Relaxed structures: Fm-3m Pt(111) on Fm-3m SrCl2(111)

3 cells of Pt(111) on 1 of SrCl2(111), with [11-2] along [10-1]; the film is strained by +2.1% and +2.1% in the plane and −2.6% along its normal. The learned potential PET-MAD placed the film on the substrate, for up to three pairs of terminations. DFT then relaxed up to 6 Å on each side of the interface, with the rest of the substrate held and the rest of the film rigid, and the same atoms of each slab alone.

The interface (Cl10Pt18Sr5), relaxed in r2SCAN+rVV10:
33
Lattice="4.923 0 0 -2.4615 4.2634 0 0 0 44.8" pbc="T T F"
Cl 2.463 1.424 6.702
Sr -0.002 2.84 7.805
Cl 0.001 0.001 8.805
Cl -0.001 2.842 10.802
Sr 0 0 11.802
Cl 2.462 1.421 12.807
Cl 0 0 14.817
Sr 2.462 1.421 15.822
Cl 0 2.842 16.826
Cl 2.462 1.421 18.836
Sr 0 2.842 19.841
Cl 0.001 0.002 20.845
Cl -0.001 2.846 22.835
Sr 0 0.004 23.852
Cl 2.461 1.427 24.647
Pt 0.002 0.027 27.113
Pt 2.467 1.448 27.055
Pt 0.008 2.866 27.115
Pt 1.651 0.029 29.323
Pt 4.088 1.444 29.324
Pt 1.647 2.847 29.324
Pt 3.287 0.022 31.506
Pt 0.821 1.441 31.506
Pt -1.639 2.869 31.507
Pt 0.004 0.027 33.679
Pt 2.466 1.448 33.679
Pt 0.004 2.869 33.679
Pt 1.646 0.029 35.867
Pt -0.815 1.45 35.867
Pt 1.646 2.871 35.867
Pt 3.287 0.032 38.093
Pt 0.826 1.453 38.093
Pt -1.636 2.874 38.093

The strained slab of Fm-3m Pt(111) alone (Pt18), relaxed in r2SCAN+rVV10:
18
Lattice="4.923 0 0 -2.4615 4.2634 0 0 0 25.6" pbc="T T F"
Pt 4.913 0.003 7.323
Pt 2.451 1.424 7.323
Pt -0.01 2.846 7.323
Pt 1.632 0.005 9.548
Pt 4.093 1.427 9.548
Pt 1.632 2.848 9.548
Pt 3.281 0.018 11.726
Pt 0.819 1.44 11.726
Pt -1.642 2.861 11.726
Pt 0 0.022 13.895
Pt 2.462 1.443 13.895
Pt 0 2.864 13.895
Pt 1.642 0.023 16.083
Pt -0.819 1.445 16.083
Pt 1.642 2.866 16.083
Pt 3.283 0.027 18.31
Pt 0.822 1.448 18.31
Pt -1.64 2.869 18.31
